Relaxed surfaces of Cu2MnSiS4 (I-4)

Miller indices refer to the conventional cell with roughly a = 5.3 Å, c = 10.5 Å. A slab's termination, or an adsorbate's site, needn't be the most stable one. Unless it was free, the lattice is the bulk crystal's, which may come from another functional.

A (101) slab (8 Cu, 4 Mn, 16 S and 4 Si atoms), relaxed in r2SCAN with the first 16 atoms held:
32
Lattice="5.2693 0 0 -2.6347 5.9152 0 0 0 32.495" pbc="T T F"
S 1.199 4.027 11.858
Mn 2.635 5.867 12.381
S 3.981 1.858 13.036
Si 0 3.497 13.561
S -1.199 5.175 14.165
Cu 2.635 1.126 14.74
S 1.288 2.926 15.184
Cu 2.635 4.67 15.919
S 3.834 0.459 16.576
Mn 0 2.299 17.099
S -1.288 4.205 17.754
Si 0 5.844 18.278
S 1.436 1.606 18.882
Cu 2.635 3.473 19.458
S 1.288 5.273 19.901
Cu 0 1.102 20.637
S 1.07 1.668 7.099
Mn 2.29 3.345 8.131
S 1.31 5.461 8.224
Si 0.002 1.105 8.779
S -1.159 2.808 9.52
Cu 0.053 4.709 9.942
S 1.275 0.544 10.476
Cu 2.601 2.302 11.165
S 3.854 2.82 21.316
Mn 0.039 4.643 21.812
S 1.387 0.657 22.42
Si 2.675 2.289 23.028
S 1.558 4.061 23.625
Cu 4.965 0.277 23.759
Cu -0.067 2.951 24.437
S 3.582 1.634 24.851

A (100) slab (16 Cu, 8 Mn, 32 S and 8 Si atoms), relaxed in r2SCAN:
64
Lattice="10.5386 0 0 5.2693 10.5921 0 0 0 24.7606" pbc="T T F"
S 6.988 4.006 6.961
S 12.257 4.006 6.961
S 3.796 1.336 7.071
S 9.065 1.336 7.071
Si 2.691 2.63 8.205
Si 7.96 2.63 8.205
Mn 5.484 4.754 8.479
Mn 10.754 4.754 8.479
Cu 4.987 0.52 8.693
Cu 10.256 0.52 8.693
Cu 7.927 7.915 9.402
Cu 13.196 7.915 9.402
S 1.418 1.51 9.635
S 6.687 1.509 9.635
S 3.765 3.863 9.725
S 9.034 3.863 9.725
S 9.541 9.246 9.706
S 14.811 9.246 9.705
S 6.346 6.583 9.847
S 11.615 6.583 9.847
Mn 2.67 0.015 10.954
Mn 7.939 0.015 10.954
Cu 5.261 2.683 10.985
Cu 10.531 2.683 10.985
Cu 7.872 5.32 11.029
Cu 13.142 5.32 11.029
Si 5.259 7.941 11.133
Si 10.528 7.941 11.133
S 3.938 6.716 12.296
S 9.207 6.716 12.296
S 6.522 9.196 12.325
S 11.792 9.196 12.325
S 6.652 3.898 12.426
S 11.922 3.898 12.426
S 3.965 1.414 12.461
S 9.235 1.414 12.461
Si 2.645 2.644 13.62
Si 7.915 2.644 13.62
Cu 0.037 0.023 13.73
Cu 5.307 0.023 13.73
Mn 5.237 5.31 13.795
Mn 10.506 5.311 13.795
Cu 7.91 7.986 13.776
Cu 13.179 7.986 13.776
S 1.558 1.292 14.912
S 6.827 1.292 14.912
S 3.634 3.953 15.042
S 8.903 3.953 15.042
S 9.416 9.156 15.034
S 14.685 9.156 15.034
S 6.481 6.805 15.118
S 11.75 6.805 15.118
Cu 5.244 2.621 15.357
Cu 10.514 2.621 15.357
Cu 2.907 5.81 16.059
Cu 8.177 5.81 16.059
Mn 7.643 10.003 16.231
Mn 12.912 10.003 16.231
Si 5.205 7.914 16.56
Si 10.474 7.914 16.56
S 4.101 6.613 17.686
S 9.37 6.613 17.686
S 6.19 9.278 17.804
S 11.459 9.278 17.804

A (101) slab (16 Cu, 8 Mn, 32 S and 8 Si atoms), relaxed in r2SCAN with the first 34 atoms held:
64
Lattice="6.4754 0 0 -2.1876 9.6269 0 0 0 33.1511" pbc="T T F"
Cu 3.194 1.462 11.858
Cu -1.137 6.275 11.858
S 5.335 2.08 12.514
S 1.003 6.893 12.514
Mn 6.432 0.019 13.037
Mn 2.1 4.833 13.037
S 2.222 0.421 13.692
S 4.366 5.234 13.692
Si 5.338 3.391 14.217
Si 1.006 8.204 14.217
S 0.883 3.803 14.821
S 3.027 8.617 14.821
Cu 2.1 1.949 15.396
Cu 4.244 6.762 15.396
S 4.293 2.446 15.84
S -0.039 7.259 15.84
Cu 5.338 0.507 16.576
Cu 1.006 5.32 16.576
S 1.003 1.125 17.232
S 3.147 5.938 17.232
Mn 4.244 3.878 17.755
Mn -0.087 8.691 17.755
S 0.034 4.279 18.41
S 2.178 9.093 18.41
Si 1.006 2.436 18.934
Si 3.15 7.249 18.934
S 3.027 2.848 19.539
S -1.304 7.662 19.539
Cu 4.244 0.994 20.114
Cu -0.087 5.807 20.114
S -0.039 1.491 20.557
S 2.105 6.304 20.557
Cu 3.15 4.365 21.293
Cu -1.181 9.179 21.293
S -0.977 8.141 7.63
S 3.242 3.16 7.728
Cu 3.666 7.145 8.049
S 0.159 1.472 8.808
Mn 4.309 1.485 8.938
Mn -0.303 6.242 8.869
S 2.058 6.1 8.961
Si 3.112 4.265 9.466
Si -1.155 9.299 9.454
S 0.874 9.548 10.14
S 5.11 4.704 10.198
Cu -0.096 2.823 10.612
Cu 2.105 7.677 10.643
S 2.083 3.377 11.131
S 4.298 8.25 11.053
S 3.149 0.156 21.947
S 5.3 4.921 21.922
Mn 2.023 7.723 22.528
Mn -0.148 2.853 22.572
S 2.157 3.277 23.034
S 4.316 8.057 23.034
Si 3.17 1.471 23.697
Si -1.26 6.172 23.707
S 0.832 6.531 24.242
Cu 0.19 0.23 24.302
S 5.144 1.863 24.362
Cu 2.463 5.011 24.36
Cu 0.482 8.464 25.056
S 2.066 0.845 25.401
S 4.328 5.461 25.401

A (101) slab (16 Cu, 8 Mn, 32 S and 8 Si atoms), relaxed in r2SCAN with the first 34 atoms held:
64
Lattice="6.4754 0 0 -2.1876 9.6269 0 0 0 33.1511" pbc="T T F"
Cu 3.194 1.462 11.858
Cu -1.137 6.275 11.858
S 5.335 2.08 12.514
S 1.003 6.893 12.514
Mn 6.432 0.019 13.037
Mn 2.1 4.833 13.037
S 2.222 0.421 13.692
S 4.366 5.234 13.692
Si 5.338 3.391 14.217
Si 1.006 8.204 14.217
S 0.883 3.803 14.821
S 3.027 8.617 14.821
Cu 2.1 1.949 15.396
Cu 4.244 6.762 15.396
S 4.293 2.446 15.84
S -0.039 7.259 15.84
Cu 5.338 0.507 16.576
Cu 1.006 5.32 16.576
S 1.003 1.125 17.232
S 3.147 5.938 17.232
Mn 4.244 3.878 17.755
Mn -0.087 8.691 17.755
S 0.034 4.279 18.41
S 2.178 9.093 18.41
Si 1.006 2.436 18.934
Si 3.15 7.249 18.934
S 3.027 2.848 19.539
S -1.304 7.662 19.539
Cu 4.244 0.994 20.114
Cu -0.087 5.807 20.114
S -0.039 1.491 20.557
S 2.105 6.304 20.557
Cu 3.15 4.365 21.293
Cu -1.181 9.179 21.293
S -1.002 8.146 7.632
S 3.238 3.142 7.737
Cu 3.622 7.193 8.072
S 0.158 1.487 8.809
Mn 4.311 1.478 8.947
S 2.047 6.078 8.953
Mn -0.283 6.337 8.964
Si 3.116 4.252 9.474
Si -1.165 9.311 9.452
S 0.866 9.544 10.143
S 5.119 4.713 10.182
Cu -0.1 2.832 10.613
Cu 2.097 7.665 10.622
S 2.084 3.372 11.14
S 4.29 8.255 11.051
S 3.15 0.157 21.949
S 5.301 4.921 21.922
Mn 2.028 7.726 22.525
Mn -0.147 2.852 22.571
S 2.157 3.278 23.036
S 4.323 8.055 23.038
Si 3.173 1.472 23.697
Si -1.252 6.172 23.705
S 0.84 6.529 24.241
Cu 0.192 0.232 24.303
S 5.146 1.864 24.365
Cu 2.473 5.009 24.367
Cu 0.491 8.462 25.056
S 2.069 0.841 25.401
S 4.339 5.456 25.401

A (110) slab (12 Cu, 6 Mn, 24 S and 6 Si atoms), relaxed in r2SCAN with the first 16 atoms held:
48
Lattice="6.4754 0 0 2.1003 12.1894 0 0 0 23.7621" pbc="T T F"
Si 3.238 0 10.929
Cu 5.382 3.047 10.929
S 1.047 3.947 10.866
Si 1.05 6.095 10.929
Cu 3.194 9.142 10.929
S 5.335 10.041 10.866
S 5.259 0.729 10.992
S 3.071 6.824 10.992
S 2.193 0.658 12.688
S 6.481 6.753 12.688
Cu 0 0 12.792
Mn 2.144 3.047 12.792
Cu 4.288 6.095 12.792
Mn 6.432 9.142 12.792
S 4.409 3.809 12.896
S 2.222 9.903 12.896
S 0.917 3.829 6.931
S 5.205 9.924 6.931
S 5.434 0.925 7.005
S 3.246 7.02 7.005
Cu 1.441 5.872 7.673
Cu 5.729 11.967 7.673
Si 5.862 2.785 7.934
Si 3.674 8.88 7.934
Cu 1.789 2.994 8.867
Cu 6.077 9.089 8.867
Mn 6.432 0.023 8.999
S 4.234 3.694 8.956
Mn 4.244 6.118 8.999
S 2.046 9.788 8.956
S 2.246 0.746 9.17
S 6.534 6.841 9.17
S 5.344 0.893 14.589
S 3.156 6.987 14.589
Si 5.363 3.04 14.685
S 0.908 3.819 14.703
Si 3.175 9.134 14.685
S 5.195 9.914 14.703
Cu 3.096 0.13 14.815
Cu 7.384 6.225 14.815
Cu 2.28 2.578 15.941
Cu 6.568 8.673 15.941
Mn 4.782 6.052 16.057
Mn 2.594 12.147 16.057
S 4.292 3.708 16.363
S 2.104 9.803 16.363
S 2.453 0.644 16.911
S 6.74 6.739 16.911

A (211) slab (12 Cu, 6 Mn, 24 S and 6 Si atoms, net moment 1.4 μB), relaxed in r2SCAN with the first 21 atoms held:
48
Lattice="6.4754 0 0 -0.0436 9.8722 0 0 0 28.6567" pbc="T T F"
S 3.241 1.262 11.46
Cu 5.382 2.119 11.741
S 4.167 7.8 11.932
Mn 6.432 8.466 12.316
S 5.505 4.29 12.557
Si 1.05 4.941 12.891
S 6.427 0.767 13.314
Cu 2.144 1.416 13.466
S 1.053 6.906 13.76
Cu 3.194 7.763 14.041
S 2.023 3.572 14.232
Mn 4.288 4.238 14.616
S 3.361 0.061 14.857
Si 5.382 0.713 15.191
S 4.239 6.411 15.614
Cu 6.432 7.06 15.766
S 5.385 2.678 16.06
Cu 1.05 3.535 16.341
S 6.31 9.216 16.532
Mn 2.144 0.009 16.916
S 1.173 5.705 17.158
S 3.509 3.169 7.695
Cu 3.836 1.119 8.144
S 4.251 8.997 8.727
S 5.415 5.779 8.89
Si 4.956 3.756 9.171
Cu 6.108 0.24 9.477
S 0.085 2.383 9.657
Mn 2.513 2.961 9.891
Cu 0.732 6.421 9.992
S 1.145 8.614 10.196
Si 3.214 9.168 10.568
S 2.139 5.041 11.049
Cu 4.418 5.631 10.959
Si 3.201 6.332 17.513
S 1.966 2.179 17.888
Cu 4.229 2.748 17.964
S 3.273 8.315 18.357
Cu 5.477 9.096 18.737
S 4.239 4.95 18.815
Mn 0.048 5.684 19.287
S 5.294 1.453 19.582
Si 0.827 2.102 19.801
Cu 1.731 8.848 19.891
S 6.401 7.741 20.236
Mn 3.366 2.966 20.337
S 1.088 4.016 20.685
S 2.073 0.914 21.01
